Relaxed structures: Pnma Co2Si(001) on F-43m ZnTe(110)

3 cells of Co2Si(001) on 2 of ZnTe(110), with [1-10] along [001]; the film is strained by +3.6% and −4.0% in the plane and +0.9% along its normal. The learned potential PET-MAD placed the film on the substrate, for up to three pairs of terminations. DFT then relaxed up to 6 Å on each side of the interface, with the rest of the substrate held and the rest of the film rigid, and the same atoms of each slab alone.

The interface (48 Co, 24 Si, 18 Te and 18 Zn atoms), relaxed in r2SCAN+rVV10:
108
Lattice="0 6.0853 0 -8.606 0 0 0 0 46.08" pbc="T T F"
Te -6.458 4.4 7.118
Te -2.155 4.4 7.118
Zn -4.308 5.62 7.846
Zn -0.005 5.62 7.846
Zn -6.456 3.059 9.379
Zn -2.153 3.059 9.379
Te -4.306 1.528 9.484
Te -0.003 1.528 9.484
Te -6.454 4.547 11.587
Te -2.151 4.547 11.587
Zn -4.302 6.075 11.631
Zn 0.001 6.075 11.631
Te -4.303 1.521 13.753
Te 0 1.521 13.753
Zn -6.455 3.043 13.753
Zn -2.151 3.043 13.753
Zn -4.303 0 15.905
Zn 0 0 15.905
Te -6.455 4.564 15.905
Te -2.151 4.564 15.905
Te -4.303 1.521 18.056
Te 0 1.521 18.056
Zn -6.455 3.043 18.056
Zn -2.151 3.043 18.056
Te -2.151 4.621 20.149
Te -6.447 4.54 20.227
Zn -8.564 6.072 20.21
Zn -4.338 6.083 20.19
Zn -2.151 2.945 22.121
Te -4.329 1.502 22.333
Te -8.601 1.534 22.364
Zn -6.458 3.048 22.409
Te -2.292 4.16 24.417
Te -6.901 4.823 24.534
Zn -3.847 0.449 24.707
Zn -8.419 0.932 24.929
Co -0.414 4.747 25.941
Co -5.987 0.59 26.02
Co -3.232 2.537 26.068
Si -1.721 0.483 26.407
Si -7.246 2.406 26.426
Si -4.464 4.393 26.48
Co -0.871 2.494 27.035
Co -6.691 4.478 27.038
Co -3.82 0.406 27.149
Co -8.123 0.455 27.484
Co -5.228 2.461 27.541
Co -2.355 4.499 27.554
Si -5.984 0.452 28.313
Si -3.068 2.465 28.341
Si -0.208 4.505 28.272
Co -7.489 2.612 28.647
Co -1.742 0.579 28.652
Co -4.633 4.647 28.678
Co -4.148 0.913 29.545
Co -1.255 2.956 29.522
Co -7.018 4.975 29.522
Si -8.54 1.063 29.839
Si -2.806 5.123 29.847
Si -5.684 3.091 29.853
Co -6.406 1.075 30.613
Co -3.534 3.106 30.613
Co -0.662 5.136 30.607
Co -2.096 1.081 31.071
Co -7.838 3.108 31.074
Co -4.97 5.137 31.081
Si -4.247 1.075 31.83
Si -1.379 3.104 31.83
Si -7.116 5.132 31.83
Co -8.45 0.929 32.142
Co -5.581 2.958 32.142
Co -2.713 4.986 32.142
Co -6.047 0.579 33.049
Co -3.178 2.607 33.049
Co -0.309 4.636 33.049
Si -1.641 0.432 33.364
Si -7.379 2.46 33.364
Si -4.51 4.489 33.364
Co -3.78 0.415 34.113
Co -0.911 2.443 34.113
Co -6.649 4.472 34.113
Co -8.082 0.411 34.555
Co -5.213 2.439 34.555
Co -2.345 4.468 34.555
Si -5.958 0.448 35.347
Si -3.089 2.477 35.347
Si -0.221 4.505 35.347
Co -1.757 0.591 35.655
Co -7.494 2.619 35.655
Co -4.625 4.648 35.655
Co -4.145 0.926 36.516
Co -1.277 2.954 36.516
Co -7.014 4.983 36.516
Si -8.509 1.013 36.789
Si -5.641 3.041 36.789
Si -2.772 5.069 36.789
Co -6.39 1.055 37.686
Co -3.521 3.084 37.686
Co -0.653 5.112 37.686
Co -2.1 1.076 38.041
Co -7.838 3.104 38.041
Co -4.969 5.133 38.041
Si -4.288 1.125 38.819
Si -1.419 3.154 38.819
Si -7.156 5.182 38.819
Co -8.522 1.03 38.997
Co -5.654 3.058 38.997
Co -2.785 5.087 38.997

The strained slab of Pnma Co2Si(001) alone (48 Co and 24 Si atoms), relaxed in r2SCAN+rVV10:
72
Lattice="0 6.0853 0 -8.606 0 0 0 0 25.92" pbc="T T F"
Co -6.027 0.55 6.511
Co -3.159 2.578 6.511
Co -0.29 4.607 6.511
Si -1.663 0.463 6.69
Si -7.4 2.491 6.69
Si -4.532 4.52 6.69
Co -3.821 0.472 7.515
Co -0.952 2.5 7.515
Co -6.689 4.529 7.515
Co -8.148 0.506 7.797
Co -5.28 2.534 7.797
Co -2.411 4.563 7.797
Si -6.005 0.519 8.728
Si -3.137 2.548 8.728
Si -0.268 4.576 8.728
Co -1.765 0.606 9.01
Co -7.502 2.634 9.01
Co -4.633 4.663 9.01
Co -4.14 0.924 9.907
Co -1.272 2.953 9.907
Co -7.009 4.981 9.907
Si -8.544 1.066 10.186
Si -5.676 3.095 10.186
Si -2.807 5.123 10.186
Co -6.413 1.096 10.984
Co -3.544 3.125 10.984
Co -0.676 5.153 10.984
Co -2.106 1.09 11.436
Co -7.843 3.118 11.436
Co -4.975 5.147 11.436
Si -4.257 1.091 12.195
Si -1.389 3.119 12.195
Si -7.126 5.148 12.195
Co -8.46 0.945 12.508
Co -5.591 2.973 12.508
Co -2.723 5.002 12.508
Co -6.057 0.595 13.415
Co -3.188 2.623 13.415
Co -0.319 4.651 13.415
Si -1.651 0.447 13.729
Si -7.388 2.476 13.729
Si -4.52 4.504 13.729
Co -3.79 0.431 14.478
Co -0.921 2.459 14.478
Co -6.659 4.487 14.478
Co -8.092 0.426 14.92
Co -5.223 2.455 14.92
Co -2.354 4.483 14.92
Si -5.968 0.464 15.712
Si -3.099 2.493 15.712
Si -0.231 4.521 15.712
Co -1.767 0.606 16.02
Co -7.504 2.635 16.02
Co -4.635 4.663 16.02
Co -4.155 0.941 16.881
Co -1.287 2.97 16.881
Co -7.024 4.998 16.881
Si -8.519 1.028 17.154
Si -5.651 3.057 17.154
Si -2.782 5.085 17.154
Co -6.4 1.071 18.051
Co -3.531 3.099 18.051
Co -0.663 5.128 18.051
Co -2.11 1.092 18.406
Co -7.848 3.12 18.406
Co -4.979 5.149 18.406
Si -4.298 1.141 19.184
Si -1.429 3.169 19.184
Si -7.166 5.198 19.184
Co -8.532 1.046 19.363
Co -5.664 3.074 19.363
Co -2.795 5.103 19.363
